Relaxed structures: amorphous Si88Mg12 oxynitride with 19% N

A learned potential made each cell by melting and quenching, and DFT then relaxed it at 0 K.

A cell of the glass, with its volume free (Mg4N12O52Si33), relaxed in r2SCAN+rVV10:
101
Lattice="10.9759 0 0 0 10.9759 0 0 0 10.9759" pbc="T T T"
O 8.11 0.74 0.03
O 2.045 10.642 0.012
Si 9.502 1.516 0.319
Si 4.442 7.979 0.414
Si 1.422 0.907 0.769
Si 5.449 3.803 0.836
N 5.759 2.1 0.91
N 6.852 4.92 0.854
O 10.794 0.708 0.951
O 3.007 7.535 1.073
O 9.17 2.672 1.406
O 5.501 8.122 1.645
O 2.292 4.181 1.903
O 2.291 1.131 2.127
Si 2.009 7.58 2.339
Si 5.599 1.272 2.405
O 0.937 6.383 2.363
O 1.245 9.023 2.427
O 5.209 4.271 2.477
Si 6.695 5.146 2.512
N 4.78 10.697 2.454
O 10.613 4.285 2.747
Si 9.317 3.378 2.826
Si 1.147 4.834 2.848
Si 5.581 9.204 2.862
O 7.05 1.266 3.081
Si 3.401 0.495 3.164
O 7.945 4.213 3.195
O 7.114 9.567 3.227
Mg 3.546 3.862 3.549
O 10.923 0.039 3.583
O 6.601 6.174 3.701
O 2.822 7.371 3.713
N 4.383 1.831 3.757
Si 1.07 9.864 3.802
N 9.29 2.368 4.183
O 4.978 8.574 4.225
O 2.508 10.581 4.172
O 1.774 4.466 4.296
O 9.17 8.532 4.316
Si 7.753 1.599 4.485
Si 7.976 9.6 4.594
Si 10.109 0.939 4.651
Si 3.83 7.703 4.92
N 8.592 0.182 5.014
Mg 7.381 4.919 5.007
N 0.724 8.886 5.14
O 6.595 2.474 5.297
Si 4.906 2.184 5.482
O 10.361 6.495 5.546
Si 10.232 8.098 5.451
O 4.101 6.265 5.591
O 0.274 1.325 5.786
N 3.945 3.57 5.83
O 7.062 9.247 5.856
Mg 1.577 3.53 5.964
O 3.227 8.622 6.115
O 6.117 5.039 6.51
Si 1.721 8.944 6.538
O 4.761 1.003 6.579
O 10.874 4.106 6.59
Si 4.475 5.018 6.55
O 8.411 5.302 6.69
Si 10.087 5.442 6.763
O 9.654 8.682 6.837
O 1.53 10.43 7.189
Si 0.495 0.691 7.288
Si 6.809 9.011 7.43
O 6.802 7.389 7.516
O 1.124 7.803 7.539
Si 7.099 5.821 7.597
O 10.035 0.17 7.8
O 5.443 9.739 7.804
Si 5.033 0.342 8.121
O 1.087 1.935 8.144
O 4.186 5.379 8.119
Si 9.533 9.633 8.138
O 10.161 6.094 8.232
O 7.963 9.574 8.448
O 3.545 0.123 8.823
N 6.062 1.155 9.069
Si 0.863 8.098 9.144
N 6.747 5.332 9.157
O 10.552 9.095 9.274
Si 0.605 2.696 9.536
O 2.302 8.734 9.454
N 0.851 4.321 9.647
Si 5.015 5.462 9.562
Si 10.702 5.541 9.674
O 10.122 2.117 9.911
Si 3.107 10.042 9.943
O 7.613 3.074 10.162
O 0.554 6.877 10.162
O 4.837 6.945 10.229
Si 6.807 1.644 10.409
Si 7.749 4.665 10.402
O 9.283 5.208 10.453
N 4.415 4.29 10.607
O 4.383 9.455 10.734
O 1.655 2.196 10.756
Mg 2.446 4.117 10.96

A cell of the glass, with its volume free (Mg4N12O52Si33), relaxed in r2SCAN+rVV10:
101
Lattice="11.2332 0 0 0 11.2332 0 0 0 11.2332" pbc="T T T"
O 6.284 6.408 0.014
Si 4.985 0.816 0.095
Si 2.231 8.856 0.062
N 6.646 0.809 0.184
O 8.039 3.184 0.163
Si 9.417 4.055 0.327
O 6.982 8.93 0.503
Si 0.047 6.948 0.585
O 0.371 1.532 0.702
Mg 7.985 10.719 0.802
N 8.588 5.401 1.056
O 9.925 7.757 1.094
Si 6.903 5.673 1.333
O 10.547 3.756 1.468
O 4.408 0.738 1.603
N 2.297 9.1 1.687
N 0.763 6.226 1.932
O 5.937 4.565 1.951
Si 9.006 6.758 2.03
Si 0.104 2.434 2.063
Si 6.583 8.621 2.135
Mg 2.095 4.768 2.367
N 7.324 7.073 2.434
N 5.077 8.815 2.575
O 10.064 1.611 2.714
Si 3.489 8.804 2.729
O 7.554 9.897 2.732
N 1.424 2.915 2.979
O 3.704 5.352 3.125
Si 4.533 1.089 3.167
Si 4.924 4.343 3.27
Si 0.068 6.678 3.359
N 4.28 2.767 3.451
N 9.699 6.682 3.559
O 7.86 2.989 3.794
O 5.821 0.36 3.867
O 3.087 0.718 3.889
Si 9.095 1.951 3.954
Si 2.646 2.325 4.02
Si 7.187 10.783 4.132
O 8.445 0.526 4.341
O 3.125 8.507 4.277
O 5.946 4.614 4.542
Mg 7.964 6.582 4.584
O 0.967 7.047 4.597
O 10.061 2.626 5.059
Si 7.249 3.786 5.111
Si 1.875 8.255 5.229
O 1.058 9.635 5.337
O 7.2 9.813 5.441
O 2.407 2.668 5.614
O 8.236 4.959 5.578
O 9.788 9.547 5.856
O 11.103 0.619 6.206
O 7.018 2.728 6.319
O 8.053 7.504 6.316
Si 11.175 10.252 6.312
Si 8.323 9.087 6.397
Si 10.627 2.129 6.471
O 2.504 5.043 6.622
O 2.223 7.683 6.68
Si 2.073 3.504 6.971
N 0.435 3.208 7.306
Mg 8.211 5.753 7.345
O 9.468 2.393 7.621
Si 2.46 6.354 7.552
O 0.37 9.929 7.837
Si 6.736 3.035 7.935
O 5.18 2.573 8.003
O 8.41 9.497 7.992
O 7.091 4.545 8.271
O 9.98 5.091 8.279
O 2.78 3.205 8.416
O 3.808 6.641 8.396
O 10.279 7.576 8.42
O 3.775 9.342 8.394
O 3.29 0.701 8.468
Si 10.382 3.477 8.461
O 1.228 6.106 8.591
Si 3.92 2.158 8.882
Si 10.933 6.227 9.015
O 7.414 2.026 9.056
Si 9.293 8.687 9.088
Si 4.209 7.995 9.191
O 5.819 8.087 9.342
Si 3.325 10.587 9.348
O 0.063 0.772 9.423
Si 0.364 10.402 9.384
O 8.293 7.728 9.928
O 10.218 9.676 9.992
N 10.317 3.234 10.148
N 1.859 10.135 10.141
O 4.308 2.082 10.473
O 4.432 10.733 10.528
Si 10.638 1.604 10.637
Si 7.703 1.792 10.618
O 10.75 5.916 10.616
Si 6.804 7.772 10.551
O 3.52 8.032 10.655
O 9.147 0.903 10.946
O 0.961 7.884 10.923
